Relaxed surfaces of AgAu4Sn (C2/m)

Miller indices refer to the conventional cell with roughly a = 5.1 Å, b = 9.0 Å, c = 5.1 Å, beta = 107.2°. A slab's termination, or an adsorbate's site, needn't be the most stable one. Unless it was free, the lattice is the bulk crystal's, which may come from another functional.

A (13-1) slab (4 Ag, 16 Au and 4 Sn atoms), relaxed in RPBE:
24
Lattice="6.1898 0 0 -1.5651 7.727 0 0 0 21.7912" pbc="T T F"
Au -0.043 1.768 7.204
Au 3.085 1.834 7.19
Ag 1.508 4.4 7.244
Sn 4.581 4.414 7.164
Au 0.056 7.002 7.196
Au 3.01 6.996 7.248
Sn 1.531 1.062 9.628
Au -0.071 3.66 9.634
Ag 4.636 1.032 9.692
Au 3.119 3.605 9.708
Au 1.544 6.14 9.725
Au 4.617 6.205 9.685
Au 0.031 0.171 12.107
Au 3.105 0.236 12.066
Au 1.529 2.771 12.083
Ag 0.012 5.344 12.099
Au 4.719 2.716 12.157
Sn 3.117 5.314 12.163
Ag 3.141 1.976 14.547
Au 0.073 7.107 14.543
Sn 0.067 1.962 14.627
Au 1.564 4.542 14.601
Au 4.691 4.607 14.588
Au 3.027 7.1 14.595

A (13-1) slab with CO2H added as an adsorbate (4 Ag, 16 Au, 1 C, 1 H, 2 O and 4 Sn atoms), relaxed in RPBE with the first 12 atoms held:
28
Lattice="6.1898 0 0 -1.5651 7.727 0 0 0 21.7912" pbc="T T F"
Au 3.085 1.834 5.94
Sn 4.581 4.414 5.914
Au 0.056 7.002 5.946
Au -0.043 1.768 5.954
Ag 1.508 4.4 5.994
Au 3.01 6.996 5.998
Ag 4.636 1.032 8.442
Sn 1.531 1.062 8.378
Au -0.071 3.66 8.384
Au 4.617 6.205 8.435
Au 3.119 3.605 8.458
Au 1.544 6.14 8.475
Au 1.505 2.763 10.776
Ag -0.01 5.372 10.842
Au 3.136 0.226 10.907
Au 6.12 0.184 10.949
Au 4.689 2.757 10.878
Sn 3.094 5.373 10.944
Ag 3.076 2.091 13.249
Au 1.536 4.612 13.327
Au 0.015 7.119 13.254
Sn 0.064 2.066 13.356
Au 4.69 4.594 13.351
Au 3.024 7.215 13.633
H 3.496 5.591 15.829
C 2.91 7.4 15.753
O 4.138 0.699 16.289
O 3.24 6.293 16.461

A (13-1) slab with CO2H added as an adsorbate (4 Ag, 16 Au, 1 C, 1 H, 2 O and 4 Sn atoms), relaxed in RPBE with the first 12 atoms held:
28
Lattice="6.1898 0 0 -1.5651 7.727 0 0 0 21.7912" pbc="T T F"
Au 3.085 1.834 5.94
Sn 4.581 4.414 5.914
Au 0.056 7.002 5.946
Au -0.043 1.768 5.954
Ag 1.508 4.4 5.994
Au 3.01 6.996 5.998
Ag 4.636 1.032 8.442
Sn 1.531 1.062 8.378
Au -0.071 3.66 8.384
Au 4.617 6.205 8.435
Au 3.119 3.605 8.458
Au 1.544 6.14 8.475
Au 3.031 0.217 10.78
Au 6.157 0.156 10.826
Ag -0.036 5.325 10.817
Au 1.492 2.772 10.855
Au 4.668 2.764 11.017
Sn 3.048 5.276 11.04
Au 4.543 0.795 13.223
Au 1.519 0.928 13.238
Au 4.683 6.035 13.339
Au 1.425 6.033 13.359
Ag 3.085 3.418 13.628
Sn -0.042 3.379 13.828
O -0.387 3.302 16.021
O 3.512 3.424 15.998
C 4.627 3.363 16.557
H 4.652 3.361 17.669

A (13-1) slab (4 Ag, 16 Au and 4 Sn atoms), relaxed in RPBE with the first 12 atoms held:
24
Lattice="6.1898 0 0 -1.5651 7.727 0 0 0 21.7912" pbc="T T F"
Au 3.085 1.834 5.94
Sn 4.581 4.414 5.914
Au 0.056 7.002 5.946
Au -0.043 1.768 5.954
Ag 1.508 4.4 5.994
Au 3.01 6.996 5.998
Ag 4.636 1.032 8.442
Sn 1.531 1.062 8.378
Au -0.071 3.66 8.384
Au 4.617 6.205 8.435
Au 3.119 3.605 8.458
Au 1.544 6.14 8.475
Au 3.058 0.273 10.768
Au 0.001 0.144 10.854
Au 1.48 2.808 10.868
Ag -0.01 5.355 10.86
Au 4.698 2.743 10.972
Sn 3.065 5.337 10.96
Au 1.596 0.652 13.297
Au 4.563 0.653 13.291
Au 1.519 5.844 13.41
Au 4.655 5.85 13.406
Sn 0.026 3.175 13.473
Ag 3.085 3.246 13.452
